Relaxed surfaces of Y2Ti2O7 (Fd-3m)

Miller indices refer to the conventional cell with roughly a = 10.1 Å. A slab's termination, or an adsorbate's site, needn't be the most stable one. Unless it was free, the lattice is the bulk crystal's, which may come from another functional.

A (110) slab (42 O, 12 Ti and 12 Y atoms), relaxed in r2SCAN:
66
Lattice="7.1379 0 0 0 10.0946 0 0 0 26.6547" pbc="T T F"
O 3.807 3.786 7.762
O 6.9 3.786 7.762
Y 1.784 2.303 8.079
Ti 5.353 2.804 8.106
O 3.928 1.282 8.313
O 6.779 1.282 8.313
O 1.784 0.491 9.484
Y 3.577 5 9.747
Y 7.13 5 9.747
O 5.353 6.202 9.74
O 1.784 6.512 9.703
O 5.353 9.411 9.733
Ti 3.673 0.211 9.813
Ti 7.034 0.211 9.813
O 5.353 3.344 9.828
O 1.784 3.578 9.758
O 0.326 8.806 11.091
O 3.243 8.806 11.091
O 3.829 1.318 11.23
O 6.878 1.318 11.23
Ti 1.784 7.529 11.267
Y 5.353 7.668 11.286
Y 1.784 2.637 11.684
Ti 5.353 2.669 11.677
O 3.883 3.806 11.872
O 6.824 3.806 11.872
O 0.318 6.345 11.862
O 3.251 6.345 11.862
O 1.784 1.199 13.327
O 5.353 1.761 13.327
O 1.784 4.248 13.327
Ti 0.012 5.236 13.327
Ti 3.557 5.236 13.327
O 5.353 5.721 13.327
O 1.784 8.387 13.327
O 5.353 8.737 13.327
Y 0.107 9.85 13.327
Y 3.462 9.85 13.327
O 3.883 3.806 14.783
O 6.824 3.806 14.783
O 0.318 6.345 14.793
O 3.251 6.345 14.793
Y 1.784 2.637 14.971
Ti 5.353 2.669 14.978
O 3.829 1.318 15.424
O 6.878 1.318 15.424
Ti 1.784 7.529 15.387
Y 5.353 7.668 15.369
O 0.326 8.806 15.564
O 3.243 8.806 15.564
Ti 3.673 0.211 16.842
Ti 7.034 0.211 16.842
O 5.353 3.344 16.826
O 1.784 3.578 16.897
Y 3.577 5 16.908
Y 7.13 5 16.908
O 5.353 6.202 16.915
O 5.353 9.411 16.922
O 1.784 6.512 16.951
O 1.784 0.491 17.171
O 3.928 1.282 18.342
O 6.779 1.282 18.342
Ti 5.353 2.804 18.549
Y 1.784 2.303 18.575
O 3.807 3.786 18.893
O 6.9 3.786 18.893

A (331) slab (70 O, 20 Ti and 20 Y atoms), relaxed in r2SCAN with the first 44 atoms held:
110
Lattice="7.1379 0 0 3.569 15.5568 0 0 0 26.7742" pbc="T T F"
O 1.784 1.601 11.229
Ti 3.569 0.819 11.413
Ti 7.138 0.819 11.413
Y 5.353 8.597 11.413
Ti 8.922 8.597 11.413
O 5.353 0.036 11.598
O 3.245 7.443 12.018
O 7.462 7.443 12.018
O 5.353 13.137 12.177
O 8.922 12.691 12.282
O 3.893 2.382 12.545
O 6.814 2.382 12.545
Y 1.784 3.684 12.571
Ti 5.353 3.684 12.571
O 3.893 4.987 12.597
O 6.814 4.987 12.597
Y 3.569 11.463 12.571
Y 7.138 11.463 12.571
O 5.353 10.235 12.861
O 8.922 9.789 12.966
O 3.893 15.482 13.124
O 6.814 15.482 13.124
O 5.353 7.333 13.545
Ti 3.569 6.55 13.729
Ti 7.138 6.55 13.729
Ti 5.353 14.329 13.729
Y 8.922 14.329 13.729
O 1.784 5.768 13.914
O 3.893 13.175 14.334
O 6.814 13.175 14.334
O 5.353 3.312 14.492
O 1.784 2.866 14.598
Y 3.569 1.638 14.887
Y 7.138 1.638 14.887
O 3.245 8.113 14.861
O 7.462 8.113 14.861
Y 5.353 9.416 14.887
Ti 8.922 9.416 14.887
O 3.245 10.718 14.913
O 7.462 10.718 14.913
O 5.353 0.409 15.177
O 5.353 15.52 15.282
O 3.893 5.657 15.44
O 6.814 5.657 15.44
O 1.784 1.173 7.64
O 3.329 6.759 7.829
O 7.378 6.759 7.829
Y 5.353 8.1 7.904
O 3.213 9.284 7.867
O 7.494 9.284 7.867
Ti 1.784 7.742 8.017
O 8.922 14.513 8.193
O 5.353 13.92 8.349
Y 3.723 15.43 8.274
Y 6.983 15.43 8.274
O 3.823 3.948 8.538
O 6.884 3.948 8.538
O 8.922 11.411 8.927
Y 1.784 2.791 9.077
O 5.353 10.042 9.102
Ti 5.353 3.128 9.177
Ti 3.46 10.558 9.167
Ti 7.247 10.558 9.167
O 3.969 1.621 9.611
O 6.738 1.621 9.611
O 5.353 7.119 9.804
O 1.784 7.417 9.825
Y 3.564 5.723 9.964
Y 7.143 5.723 9.964
O 3.872 12.182 10.18
O 6.835 12.182 10.18
Ti 5.353 13.414 10.23
Y 8.922 13.46 10.171
O 3.908 14.759 10.358
O 6.799 14.759 10.358
O 1.784 4.545 10.494
O 5.353 4.243 10.6
O 3.279 9.706 10.777
O 7.428 9.706 10.777
O 8.922 13.07 15.851
Y 1.784 4.637 16.019
Ti 5.353 4.732 16.199
Ti 3.554 12.267 16.168
Ti 7.153 12.267 16.168
O 5.353 11.491 16.288
O 3.781 3.466 16.749
O 6.926 3.466 16.749
O 8.922 8.932 16.776
O 5.353 8.691 16.903
O 3.568 0.901 17.147
O 7.139 0.901 17.147
Y 8.922 14.881 17.11
Y 3.547 7.4 17.237
Y 7.159 7.4 17.237
O 3.867 13.852 17.176
O 6.84 13.852 17.176
Ti 5.353 15.054 17.362
O 1.784 6.181 17.471
O 5.353 5.905 17.596
O 3.161 11.286 17.711
O 7.546 11.286 17.711
Ti 3.578 2.359 18.168
Ti 7.129 2.359 18.168
Y 5.353 10.343 18.222
Ti 8.922 9.909 18.306
O 1.784 2.833 18.561
O 5.353 2.335 18.865
O 3.345 9.016 18.871
O 7.361 9.016 18.871
O 1.784 0.013 18.959
